Relaxed crystal structures

Mg2Mn3O8 (P63mc), relaxed in HSE06:
{"group": "P6_3mc", "cell": {"a": 5.721, "c": 9.279}, "sites": [["Mg", "2b", "1/3", "2/3", 0], ["Mg", "2b", "1/3", "2/3", 0.3964], ["Mn", "6c", 0.1637, 0.8363, 0.6759], ["O", "2a", 0, 0, 0.0722], ["O", "2b", "1/3", "2/3", 0.7837], ["O", "6c", 0.1585, 0.8415, 0.2765], ["O", "6c", 0.4814, 0.5186, 0.5594]]}

Mg2Cr3O8 (P63mc), relaxed in HSE06:
{"group": "P6_3mc", "cell": {"a": 5.752, "c": 9.356}, "sites": [["Mg", "2b", "1/3", "2/3", 0], ["Mg", "2b", "1/3", "2/3", 0.403], ["Cr", "6c", 0.1629, 0.8371, 0.6793], ["O", "2a", 0, 0, 0.0716], ["O", "2b", "1/3", "2/3", 0.7904], ["O", "6c", 0.1616, 0.8384, 0.2735], ["O", "6c", 0.4804, 0.5196, 0.5616]]}
